Relaxed surfaces of CsLi17O36Nb18 (P-3)

Miller indices refer to the conventional cell with roughly a = 5.0 Å, c = 33.4 Å. A slab's termination, or an adsorbate's site, needn't be the most stable one. Unless it was free, the lattice is the bulk crystal's, which may come from another functional.

A (0001) slab (2 Cs, 34 Li, 36 Nb and 72 O atoms), relaxed in PBEsol:
144
Lattice="5.0209 0 0 0 8.6964 0 0 0 49.7555" pbc="T T F"
Cs 0.009 8.678 8.359
Li 2.501 1.597 9.732
Li 5.002 5.64 9.7
O 3.324 0.049 10.577
O 0.861 1.46 10.602
O 3.378 5.786 10.625
O 0.813 7.199 10.579
O 3.345 2.899 10.651
O 0.829 4.347 10.653
Nb 4.196 1.454 11.905
Nb 1.668 2.913 11.922
Nb 4.178 4.338 11.924
Nb 1.689 5.794 11.896
Nb 4.175 7.255 11.883
Nb 1.667 8.683 11.883
O 0.842 1.436 13.218
O 3.345 2.889 13.237
O 0.837 4.359 13.234
O 3.35 5.81 13.218
O 0.834 7.247 13.199
O 3.344 8.695 13.202
Li 2.509 1.444 14.482
Li 5.017 2.898 14.497
Li 2.506 4.351 14.496
Li 0.002 5.802 14.48
Li 2.513 7.248 14.48
Li 0.004 8.693 14.48
O 1.674 -0.001 15.78
O 4.184 1.449 15.782
O 1.673 2.899 15.784
O 4.183 4.348 15.784
O 1.674 5.798 15.782
O 4.185 7.247 15.78
Nb 3.347 0 17.092
Nb 0.837 1.449 17.093
Nb 3.347 2.898 17.093
Nb 0.836 4.348 17.093
Nb 3.347 5.798 17.093
Nb 0.837 7.247 17.092
O 1.674 0 18.407
O 4.184 1.449 18.407
O 1.673 2.898 18.408
O 4.184 4.348 18.408
O 1.674 5.798 18.407
O 4.184 7.247 18.407
Li 0 0 19.683
Li 2.51 1.449 19.683
Li 0 2.899 19.683
Li 2.51 4.348 19.683
Li 0 5.798 19.683
Li 2.51 7.247 19.683
O 3.347 0 20.97
O 0.837 1.449 20.97
O 3.347 2.899 20.97
O 0.837 4.348 20.97
O 3.347 5.798 20.97
O 0.837 7.247 20.97
Nb 1.674 0 22.283
Nb 4.184 1.449 22.283
Nb 1.674 2.899 22.283
Nb 4.184 4.348 22.283
Nb 1.674 5.798 22.283
Nb 4.184 7.247 22.283
O 3.347 0 23.596
O 0.837 1.449 23.596
O 3.347 2.899 23.596
O 0.837 4.348 23.596
O 3.347 5.798 23.596
O 0.837 7.247 23.596
Li 0 0 24.878
Li 2.51 1.449 24.878
Li 0 2.899 24.878
Li 2.51 4.348 24.878
Li 0 5.798 24.878
Li 2.51 7.247 24.878
O 1.674 0 26.159
O 4.184 1.449 26.159
O 1.674 2.899 26.159
O 4.184 4.348 26.159
O 1.674 5.798 26.159
O 4.184 7.247 26.159
Nb 3.347 0 27.473
Nb 0.837 1.449 27.473
Nb 3.347 2.899 27.473
Nb 0.837 4.348 27.473
Nb 3.347 5.798 27.473
Nb 0.837 7.247 27.473
O 1.674 0 28.785
O 4.184 1.449 28.785
O 1.674 2.899 28.785
O 4.184 4.348 28.786
O 1.674 5.798 28.786
O 4.184 7.247 28.785
Li 0 0 30.072
Li 2.51 1.45 30.072
Li 0 2.899 30.072
Li 2.511 4.348 30.073
Li 0 5.798 30.073
Li 2.51 7.247 30.072
O 3.348 0 31.348
O 0.837 1.45 31.348
O 3.347 2.899 31.348
O 0.837 4.349 31.349
O 3.347 5.797 31.349
O 0.837 7.247 31.348
Nb 1.674 0 32.662
Nb 4.184 1.45 32.662
Nb 1.674 2.899 32.663
Nb 4.184 4.348 32.664
Nb 1.673 5.798 32.664
Nb 4.184 7.247 32.663
O 3.348 0 33.972
O 0.838 1.45 33.972
O 3.347 2.9 33.973
O 0.837 4.349 33.975
O 3.347 5.797 33.975
O 0.837 7.246 33.973
Li 2.514 1.45 35.258
Li 0.001 2.904 35.273
Li 2.506 4.351 35.276
Li 5.018 5.797 35.276
Li 2.508 7.242 35.275
Li 0.005 8.693 35.26
O 4.186 1.459 36.519
O 1.668 2.912 36.538
O 4.181 7.235 36.538
O 1.673 8.686 36.521
O 4.188 4.35 36.554
O 1.676 5.797 36.556
Nb 3.353 0.011 37.832
Nb 0.843 1.435 37.833
Nb 3.335 2.894 37.85
Nb 0.843 4.362 37.873
Nb 3.356 5.79 37.872
Nb 0.821 7.251 37.86
O 1.681 0.001 39.103
O 4.187 1.45 39.104
O 4.153 7.258 39.13
O 1.649 2.888 39.153
O 4.207 4.3 39.179
O 1.698 5.845 39.176
Li 0.01 2.751 40.023
Li 2.53 7.404 40.056
Cs 2.502 4.367 41.397

A (11-20) slab (5 Cs, 85 Li, 90 Nb and 180 O atoms), relaxed in PBEsol:
360
Lattice="8.6964 0 0 0 33.3755 0 0 0 29.794" pbc="T T F"
Nb 0.014 2.587 8.349
Nb 2.913 2.587 8.349
Nb 5.812 2.587 8.349
Nb 2.973 12.815 8.258
Nb 0.078 12.862 8.276
Nb 5.871 12.858 8.28
Nb 2.856 25.59 8.36
Nb 5.755 25.59 8.36
Nb 8.654 25.589 8.36
O 1.561 14.212 8.924
O 4.397 14.18 8.929
O 7.32 14.165 8.924
O 1.464 1.264 9.086
O 4.362 1.264 9.086
O 7.261 1.264 9.086
O 1.464 3.911 9.084
O 4.362 3.911 9.084
O 7.261 3.911 9.084
O 1.514 11.565 9.076
O 4.43 11.559 9.074
O 7.322 11.579 9.054
O 1.408 24.269 9.097
O 4.306 24.27 9.096
O 7.205 24.27 9.096
O 1.407 26.913 9.095
O 4.306 26.913 9.095
O 7.205 26.913 9.095
Cs 8.685 16.804 9.359
Li 3.006 15.105 9.723
Li 5.674 18.582 9.681
Li 0.032 5.23 10.014
Li 2.931 5.23 10.014
Li 5.83 5.23 10.014
Li 0.06 10.305 10.009
Li 2.953 10.307 10.018
Li 5.85 10.301 10.009
Li 2.873 28.229 10.023
Li 5.771 28.229 10.023
Li 8.67 28.228 10.023
Li 2.896 33.324 10.016
Li 5.795 33.324 10.016
Li 8.694 33.324 10.016
Li 2.843 22.956 10.052
Li 5.734 22.953 10.061
Li 8.626 22.95 10.054
O 7.105 19.167 10.632
Nb 1.507 12.966 10.714
Nb 4.436 12.954 10.713
Nb 7.319 12.955 10.701
O 4.321 19.185 10.671
Nb 1.464 2.589 10.766
Nb 4.362 2.589 10.766
Nb 7.261 2.589 10.766
O 1.489 6.464 10.758
O 4.388 6.463 10.759
O 7.287 6.464 10.758
O 1.495 9.081 10.758
O 4.394 9.08 10.758
O 7.293 9.082 10.755
O 1.374 19.096 10.757
O 1.374 21.706 10.773
O 7.172 21.746 10.798
O 4.287 21.753 10.803
Nb 1.407 25.591 10.778
Nb 4.305 25.591 10.779
Nb 7.204 25.591 10.779
O 1.432 29.467 10.764
O 4.331 29.467 10.764
O 7.23 29.467 10.764
O 1.438 32.087 10.761
O 4.337 32.087 10.761
O 7.235 32.087 10.761
Nb 0.043 7.776 11.479
Nb 2.942 7.775 11.48
Nb 5.841 7.775 11.48
O 0.052 14.276 11.529
O 2.969 14.264 11.464
O 5.891 14.261 11.537
Nb 2.832 20.391 11.463
Nb 5.728 20.427 11.529
Nb 8.612 20.381 11.464
Nb 2.885 30.778 11.485
Nb 5.783 30.778 11.485
Nb 8.682 30.778 11.485
O 0.013 1.288 11.602
O 2.912 1.288 11.602
O 5.811 1.288 11.602
O 0.016 3.892 11.599
O 2.914 3.892 11.599
O 5.813 3.892 11.599
O 0.07 11.677 11.579
O 2.966 11.679 11.566
O 5.872 11.67 11.581
O 2.853 24.291 11.613
O 5.754 24.293 11.614
O 8.654 24.29 11.613
O 2.857 26.893 11.612
O 5.756 26.894 11.612
O 8.655 26.893 11.612
Cs 4.372 16.735 12.244
Li 7.322 15.143 12.343
Li 1.372 18.219 12.342
Li 1.48 5.226 12.373
Li 4.379 5.226 12.373
Li 7.278 5.226 12.373
Li 1.504 10.35 12.364
Li 4.405 10.347 12.367
Li 7.302 10.352 12.364
Li 1.386 22.928 12.398
Li 7.196 22.949 12.408
Li 4.28 22.952 12.409
Li 1.423 28.222 12.383
Li 4.322 28.222 12.383
Li 7.221 28.222 12.383
Li 1.447 33.333 12.375
Li 4.346 33.333 12.375
Li 7.245 33.333 12.375
O 8.639 19.106 13.149
O 0.042 6.49 13.174
O 2.94 6.49 13.174
O 5.839 6.49 13.174
O 0.044 9.076 13.166
O 2.943 9.075 13.166
O 5.842 9.075 13.167
Nb 0.082 13.002 13.242
Nb 2.968 13 13.22
Nb 5.857 12.994 13.247
O 2.811 19.108 13.15
O 5.73 19.118 13.208
O 2.817 21.676 13.191
O 5.73 21.69 13.231
O 8.635 21.671 13.19
O 2.883 29.488 13.18
O 5.782 29.488 13.18
O 8.681 29.488 13.18
O 2.886 32.071 13.177
O 5.785 32.071 13.177
O 8.683 32.071 13.177
Nb 0.014 2.592 13.275
Nb 2.913 2.592 13.275
Nb 5.812 2.592 13.275
Nb 2.856 25.588 13.287
Nb 5.755 25.588 13.287
Nb 8.654 25.588 13.287
Nb 1.492 7.787 14.007
Nb 4.391 7.786 14.007
Nb 7.29 7.786 14.007
O 7.309 14.297 14.033
Nb 1.38 20.373 14.039
Nb 4.261 20.383 14.031
Nb 7.192 20.38 14.029
Nb 1.435 30.78 14.016
Nb 4.334 30.78 14.016
Nb 7.233 30.78 14.016
O 1.462 1.278 14.104
O 4.361 1.278 14.104
O 7.26 1.278 14.104
O 1.465 3.908 14.1
O 4.364 3.908 14.1
O 7.263 3.908 14.1
O 1.52 11.686 14.073
O 4.413 11.682 14.074
O 7.319 11.686 14.075
O 1.546 14.3 14.082
O 4.4 14.295 14.086
O 1.405 24.272 14.114
O 4.303 24.272 14.114
O 7.204 24.272 14.114
O 1.408 26.905 14.112
O 4.307 26.905 14.112
O 7.206 26.904 14.112
Li 0 0 14.897
Li 2.899 0 14.897
Li 5.798 0 14.897
Li 0.029 5.193 14.89
Li 2.927 5.193 14.89
Li 5.826 5.193 14.89
Li 0.054 10.403 14.88
Li 2.956 10.41 14.883
Li 5.86 10.401 14.882
Li 2.979 15.143 14.926
Cs 0 16.688 14.897
Li 5.718 18.232 14.868
Li 2.837 22.975 14.912
Li 5.741 22.966 14.911
Li 8.642 22.973 14.914
Li 2.87 28.183 14.904
Li 5.769 28.182 14.904
Li 8.668 28.183 14.904
O 1.49 6.471 15.682
O 4.39 6.471 15.682
O 7.288 6.471 15.682
O 1.492 9.104 15.68
O 4.393 9.103 15.68
O 7.291 9.104 15.679
O 4.297 19.081 15.708
O 7.15 19.075 15.712
O 1.378 21.689 15.719
O 4.284 21.694 15.72
O 7.176 21.69 15.72
O 1.434 29.467 15.693
O 4.333 29.467 15.693
O 7.231 29.467 15.693
O 1.436 32.098 15.69
O 4.335 32.098 15.69
O 7.234 32.098 15.69
Nb 1.464 2.595 15.778
Nb 4.362 2.595 15.778
Nb 7.261 2.595 15.778
Nb 1.504 12.996 15.765
Nb 4.435 12.993 15.763
Nb 7.316 13.003 15.755
O 1.388 19.079 15.761
Nb 1.407 25.589 15.787
Nb 4.305 25.589 15.787
Nb 7.204 25.589 15.787
Nb 0.042 7.788 16.507
Nb 2.941 7.787 16.507
Nb 5.841 7.787 16.507
Nb 2.839 20.381 16.547
Nb 2.885 30.783 16.519
Nb 5.783 30.783 16.519
Nb 8.682 30.783 16.519
O 0.013 1.305 16.617
O 2.912 1.305 16.617
O 5.811 1.305 16.617
O 0.015 3.888 16.614
O 2.914 3.888 16.614
O 5.813 3.888 16.614
O 0.061 11.705 16.604
O 2.967 11.685 16.563
O 5.879 11.7 16.603
O 0.057 14.27 16.645
O 2.966 14.257 16.586
O 5.886 14.268 16.644
Nb 5.728 20.375 16.574
Nb 8.614 20.374 16.552
O 2.855 24.3 16.627
O 5.754 24.3 16.628
O 8.653 24.3 16.628
O 2.857 26.886 16.62
O 5.756 26.886 16.62
O 8.655 26.885 16.62
Li 1.452 0.043 17.419
Li 4.35 0.043 17.419
Li 7.249 0.043 17.419
Li 1.476 5.154 17.411
Li 4.374 5.153 17.411
Li 7.273 5.153 17.411
Li 1.501 10.426 17.386
Li 4.417 10.424 17.385
Li 7.31 10.448 17.396
Li 1.394 23.023 17.43
Li 4.292 23.029 17.427
Li 7.193 23.026 17.429
Li 1.419 28.149 17.421
Li 4.317 28.15 17.421
Li 7.216 28.149 17.421
Li 7.324 15.157 17.452
Li 1.374 18.233 17.451
Cs 4.324 16.641 17.55
O 0.041 6.483 18.182
O 2.94 6.482 18.182
O 5.839 6.482 18.182
O 0.043 9.086 18.181
O 2.943 9.082 18.18
O 5.843 9.085 18.181
O 2.825 21.706 18.213
O 5.73 21.697 18.228
O 8.626 21.698 18.215
O 2.883 29.484 18.195
O 5.782 29.484 18.195
O 8.681 29.484 18.195
O 2.886 32.088 18.192
O 5.785 32.088 18.192
O 8.683 32.088 18.192
Nb 0.014 2.598 18.309
Nb 2.913 2.598 18.309
Nb 5.812 2.598 18.309
Nb 2.968 12.949 18.265
Nb 0.084 12.995 18.33
Nb 5.864 12.984 18.331
O 2.806 19.115 18.257
O 5.727 19.112 18.33
O 8.645 19.099 18.265
Nb 2.856 25.6 18.314
Nb 5.755 25.601 18.314
Nb 8.654 25.6 18.315
O 1.461 1.289 19.033
O 4.36 1.289 19.033
O 7.258 1.289 19.033
O 1.466 3.909 19.03
O 4.365 3.909 19.03
O 7.264 3.909 19.03
Nb 1.492 7.785 19.015
Nb 4.391 7.784 19.015
Nb 7.29 7.785 19.016
O 1.524 11.629 18.996
O 4.41 11.623 18.991
O 7.322 11.669 19.021
O 7.323 14.28 19.037
O 1.404 24.294 19.039
O 4.303 24.295 19.036
O 7.201 24.295 19.036
O 1.409 26.912 19.036
O 4.308 26.912 19.035
O 7.207 26.912 19.036
Nb 1.435 30.786 19.028
Nb 4.334 30.786 19.028
Nb 7.233 30.786 19.028
O 4.375 14.191 19.123
Nb 1.378 20.42 19.093
Nb 4.261 20.422 19.081
Nb 7.189 20.41 19.08
O 1.591 14.209 19.162
Li 0.07 10.425 19.74
Li 2.963 10.422 19.733
Li 5.854 10.42 19.742
Li 0.003 0.052 19.778
Li 2.902 0.052 19.778
Li 5.8 0.052 19.778
Li 0.026 5.147 19.771
Li 2.925 5.147 19.771
Li 5.824 5.147 19.771
Li 2.846 23.075 19.785
Li 5.743 23.069 19.776
Li 8.636 23.07 19.785
Li 2.867 28.146 19.78
Li 5.766 28.146 19.78
Li 8.664 28.146 19.78
Li 3.022 14.794 20.113
Li 5.691 18.27 20.071
Cs 0.012 16.571 20.435
O 1.492 6.463 20.699
O 4.391 6.462 20.699
O 7.29 6.463 20.699
O 1.492 9.106 20.698
O 4.391 9.105 20.698
O 7.289 9.106 20.697
O 1.374 21.796 20.74
O 4.267 21.816 20.72
O 7.182 21.811 20.718
O 1.435 29.465 20.71
O 4.334 29.465 20.71
O 7.233 29.465 20.71
O 1.435 32.112 20.708
O 4.334 32.112 20.708
O 7.233 32.112 20.708
O 1.376 19.211 20.87
O 4.299 19.195 20.865
O 7.136 19.163 20.87
Nb 0.042 7.786 21.434
Nb 2.941 7.785 21.434
Nb 5.84 7.786 21.434
Nb 2.885 30.789 21.445
Nb 5.783 30.789 21.445
Nb 8.682 30.789 21.445
Nb 2.826 20.518 21.514
Nb 8.618 20.514 21.518
Nb 5.723 20.56 21.536

A (2-1-12) slab (5 Cs, 85 Li, 90 Nb and 180 O atoms), relaxed in PBEsol:
360
Lattice="8.6964 0 0 0 33.7511 0 0 0 31.937" pbc="T T F"
Nb 2.888 24.846 8.337
Nb 5.787 24.844 8.337
Nb 8.686 24.845 8.337
O 1.439 23.438 8.863
O 4.337 23.438 8.864
O 7.237 23.437 8.864
O 1.439 26.039 9.261
O 4.338 26.039 9.261
O 7.236 26.039 9.261
Cs 5.739 15.924 9.381
Li 2.886 21.967 9.614
Li 5.786 21.959 9.622
Li 8.684 21.962 9.616
O 1.443 18.185 9.783
O 4.34 18.221 9.776
O 7.221 18.207 9.78
Nb 0.004 1.284 9.872
Nb 2.903 1.284 9.872
Nb 5.801 1.284 9.872
O 1.433 20.697 10.174
O 4.34 20.711 10.198
O 7.232 20.702 10.196
Li 2.892 27.186 10.382
Li 5.791 27.186 10.381
Li 8.69 27.186 10.381
O 1.453 33.618 10.403
O 4.352 33.618 10.403
O 7.251 33.618 10.403
Nb 2.897 19.28 10.649
Nb 8.673 19.265 10.645
Nb 5.784 19.265 10.672
Nb 1.439 24.478 10.729
Nb 4.338 24.478 10.729
Nb 7.237 24.478 10.729
O 1.453 2.481 10.797
O 4.352 2.481 10.797
O 7.251 2.481 10.797
Li 1.52 16.965 11.084
Li 0 32.189 11.129
Li 2.898 32.189 11.129
Li 5.797 32.189 11.129
Nb 2.927 11.341 11.29
Nb 5.821 11.332 11.287
Nb 0.031 11.39 11.319
O 1.445 28.284 11.302
O 4.344 28.284 11.302
O 7.243 28.284 11.302
O 2.887 23.08 11.358
O 5.787 23.08 11.36
O 8.686 23.079 11.359
O 2.889 25.637 11.748
O 5.788 25.637 11.748
O 8.686 25.636 11.748
O 1.447 30.867 11.69
O 4.345 30.867 11.69
O 7.244 30.867 11.69
Li 0.008 3.637 11.919
Li 2.907 3.637 11.919
Li 5.806 3.637 11.919
O 1.465 9.996 11.913
O 4.37 9.95 11.908
O 7.289 9.979 11.894
Li 1.434 21.6 11.945
Li 4.337 21.612 11.957
Li 7.234 21.605 11.956
O 7.232 12.601 12.15
O 0.029 17.739 12.12
O 2.858 17.763 12.136
O 1.522 12.622 12.151
O 4.379 12.606 12.161
O 5.777 17.74 12.163
Nb 2.895 29.468 12.212
Nb 5.794 29.468 12.212
Nb 8.693 29.468 12.212
Nb 1.453 0.924 12.263
Nb 4.352 0.924 12.263
Nb 7.251 0.924 12.263
O 2.875 20.278 12.577
O 5.784 20.267 12.581
O 8.687 20.264 12.57
Li 0.024 8.608 12.663
Li 2.915 8.606 12.671
Li 5.809 8.595 12.668
Li 1.443 26.818 12.718
Li 4.342 26.818 12.718
Li 7.24 26.818 12.717
O 1.46 4.726 12.843
O 4.359 4.725 12.844
O 7.258 4.725 12.843
O 0.003 33.266 12.896
O 2.902 33.266 12.896
O 5.801 33.266 12.896
Li 2.953 13.426 13.092
Li 5.813 13.423 13.074
O 1.463 7.306 13.23
O 4.361 7.304 13.235
O 7.26 7.306 13.232
Nb 1.436 18.849 13.202
Nb 7.242 18.845 13.174
Nb 4.315 18.858 13.18
Nb 2.888 24.098 13.21
Nb 5.787 24.098 13.21
Nb 8.686 24.097 13.21
O 0.004 2.083 13.283
O 2.903 2.083 13.283
O 5.802 2.083 13.283
Cs 0.056 15.081 13.252
Li 1.449 31.848 13.47
Li 4.348 31.848 13.47
Li 7.246 31.848 13.47
Li 5.704 16.553 13.61
Nb 1.464 11.132 13.749
Nb 4.376 11.088 13.741
Nb 7.282 11.092 13.73
O 2.895 27.941 13.694
O 5.794 27.941 13.694
O 8.692 27.941 13.694
Nb 0.012 5.913 13.755
Nb 2.91 5.911 13.755
Nb 5.81 5.911 13.756
O 1.438 22.678 13.832
O 4.337 22.678 13.831
O 7.236 22.677 13.831
O 2.895 30.491 14.078
O 5.794 30.491 14.078
O 8.693 30.491 14.078
O 1.439 25.274 14.222
O 4.338 25.274 14.222
O 7.237 25.273 14.222
Li 1.457 3.275 14.255
Li 4.356 3.274 14.255
Li 7.256 3.274 14.255
O 0.033 9.727 14.419
O 2.911 9.729 14.41
O 5.825 9.712 14.418
Li 2.883 21.264 14.412
Li 5.784 21.251 14.411
Li 8.681 21.259 14.412
O 7.195 17.314 14.642
Nb 0.004 0.551 14.747
Nb 2.902 0.551 14.747
Nb 5.801 0.551 14.747
O 2.934 12.304 14.672
O 5.85 12.322 14.696
O 8.694 12.299 14.737
O 1.432 17.302 14.708
O 4.343 17.335 14.658
Nb 1.446 29.091 14.715
Nb 4.345 29.091 14.715
Nb 7.243 29.091 14.715
Li 1.466 8.32 15.016
Li 4.365 8.311 15.026
Li 7.263 8.318 15.022
O 7.222 19.883 15.049
O 1.427 19.884 15.066
O 4.333 19.891 15.058
O 0.011 4.389 15.237
O 2.909 4.389 15.238
O 5.809 4.388 15.238
Li 2.891 26.401 15.202
Li 5.79 26.401 15.202
Li 8.689 26.401 15.202
O 1.453 32.88 15.369
O 4.352 32.88 15.369
O 7.25 32.88 15.369
O 0.012 6.944 15.615
O 2.911 6.943 15.615
O 5.809 6.942 15.616
Li 7.294 13.068 15.707
Nb 2.89 18.47 15.682
Nb 5.777 18.46 15.695
Nb 8.657 18.465 15.677
Nb 1.438 23.724 15.682
Nb 4.337 23.724 15.682
Nb 7.236 23.723 15.682
O 1.453 1.725 15.759
O 4.352 1.725 15.759
O 7.251 1.725 15.759
Cs 4.348 14.635 15.969
Li 0 31.51 15.969
Li 2.899 31.51 15.969
Li 5.798 31.51 15.969
Nb 2.919 10.809 16.242
Li 1.403 16.201 16.23
O 1.445 27.544 16.178
O 4.344 27.544 16.178
O 7.243 27.544 16.178
Nb 1.461 5.547 16.255
Nb 4.359 5.545 16.255
Nb 7.259 5.546 16.255
Nb 0.039 10.805 16.26
Nb 5.806 10.799 16.255
O 2.887 22.328 16.321
O 5.786 22.327 16.322
O 8.684 22.326 16.322
O 1.446 30.14 16.568
O 4.345 30.14 16.568
O 7.244 30.14 16.568
Li 0.008 2.869 16.735
Li 2.906 2.869 16.735
Li 5.805 2.868 16.735
O 2.888 24.882 16.699
O 5.787 24.881 16.699
O 8.685 24.88 16.7
O 1.474 9.387 16.888
O 4.364 9.378 16.879
O 7.269 9.385 16.871
Li 7.231 20.95 16.921
Li 1.433 20.952 16.915
Li 4.332 20.959 16.911
Nb 1.453 0.179 17.222
Nb 4.352 0.179 17.222
Nb 7.251 0.179 17.222
O 7.264 11.967 17.229
O 2.846 16.948 17.241
O 0.002 16.971 17.2
Nb 2.895 28.719 17.191
Nb 5.794 28.719 17.191
Nb 8.693 28.719 17.191
O 4.353 11.934 17.279
O 1.502 11.955 17.295
O 5.762 16.965 17.265
Li 0.015 8.011 17.525
Li 2.912 8.018 17.526
Li 5.813 8.005 17.525
O 5.786 19.54 17.528
O 8.663 19.543 17.518
O 2.871 19.557 17.519
O 1.46 3.996 17.715
O 4.359 3.996 17.715
O 7.258 3.996 17.715
Li 1.441 25.995 17.682
Li 4.34 25.996 17.682
Li 7.239 25.995 17.682
O 0.003 32.529 17.859
O 2.902 32.529 17.859
O 5.801 32.529 17.859
O 1.46 6.593 18.106
O 4.359 6.592 18.106
O 7.259 6.592 18.105
O 0.004 1.329 18.243
O 2.903 1.329 18.243
O 5.802 1.329 18.243
Nb 7.233 18.137 18.188
Nb 1.415 18.178 18.207
Nb 4.32 18.181 18.196
Nb 2.887 23.359 18.181
Nb 5.786 23.359 18.182
Nb 8.685 23.357 18.182
Li 2.993 12.717 18.327
Li 1.45 31.172 18.467
Li 4.349 31.172 18.467
Li 7.247 31.172 18.467
Nb 0.011 5.172 18.727
Nb 2.909 5.172 18.727
Nb 5.809 5.172 18.727
Nb 7.26 10.421 18.735
Cs 8.64 14.189 18.685
O 1.437 21.964 18.705
O 4.336 21.966 18.702
O 7.233 21.963 18.707
O 2.895 27.187 18.654
O 5.793 27.187 18.654
O 8.692 27.187 18.654
Nb 1.454 10.425 18.763
Nb 4.381 10.412 18.757
Li 5.744 15.843 18.845
Li 2.883 15.847 18.863
O 2.895 29.755 19.041
O 5.794 29.755 19.041
O 8.693 29.755 19.041
O 1.438 24.544 19.094
O 4.337 24.545 19.093
O 7.236 24.544 19.094
Li 1.456 2.452 19.22
Li 4.355 2.452 19.219
Li 7.254 2.452 19.219
Li 2.887 20.674 19.269
Li 5.781 20.663 19.266
Li 8.672 20.661 19.274
O 0.009 9.006 19.367
O 2.912 9.003 19.356
O 5.821 8.991 19.36
Nb 1.446 28.345 19.674
Nb 4.344 28.345 19.674
Nb 7.243 28.345 19.674
Nb 0.004 33.553 19.725
Nb 2.902 33.553 19.725
Nb 5.801 33.553 19.725
O 2.92 11.53 19.774
O 5.838 11.507 19.801
O 8.668 11.53 19.817
O 7.174 16.648 19.786
O 1.465 16.669 19.787
O 4.317 16.664 19.776
Li 1.462 7.665 19.981
Li 4.36 7.658 19.981
Li 7.263 7.67 19.992
O 1.407 19.29 20.043
O 4.326 19.319 20.029
O 7.231 19.274 20.024
Li 2.89 25.633 20.018
Li 5.789 25.633 20.018
Li 8.688 25.632 20.018
O 0.01 3.633 20.189
O 2.909 3.633 20.189
O 5.808 3.633 20.19
O 1.452 32.153 20.248
O 4.351 32.153 20.247
O 7.25 32.153 20.248
O 1.454 0.985 20.635
O 4.352 0.985 20.635
O 7.251 0.985 20.635
O 0.01 6.191 20.578
O 2.909 6.189 20.577
O 5.809 6.189 20.579
Nb 2.875 17.938 20.65
Nb 5.769 17.929 20.647
Nb 8.666 17.879 20.618
Li 0 30.832 20.808
Li 2.899 30.832 20.808
Li 5.798 30.832 20.808
Li 7.177 12.305 20.853
O 1.446 26.789 21.14
O 4.344 26.789 21.14
O 7.243 26.789 21.14
Nb 1.46 4.792 21.208
Nb 4.359 4.791 21.208
Nb 7.258 4.791 21.208
Nb 0.023 10.005 21.292
Nb 2.912 10.005 21.265
Nb 5.8 9.99 21.288
O 1.446 29.403 21.534
O 4.344 29.403 21.534
O 7.243 29.403 21.534
Li 0.006 2.083 21.556
Li 2.905 2.083 21.556
Li 5.804 2.083 21.556
O 1.465 8.568 21.741
O 4.356 8.558 21.739
O 7.263 8.573 21.763
Nb 2.895 27.985 22.065
Nb 5.794 27.985 22.065
Nb 8.693 27.985 22.065
O 4.356 11.049 22.161
O 1.475 11.063 22.157
O 7.253 11.085 22.154
Li 0.013 7.308 22.321
Li 2.91 7.31 22.315
Li 5.81 7.303 22.323
Cs 2.957 13.346 22.556
O 1.46 3.231 22.676
O 4.358 3.23 22.676
O 7.258 3.23 22.676
O 1.46 5.833 23.073
O 4.359 5.832 23.073
O 7.257 5.832 23.074
Nb 0.011 4.425 23.6
Nb 2.909 4.425 23.6
Nb 5.808 4.424 23.6
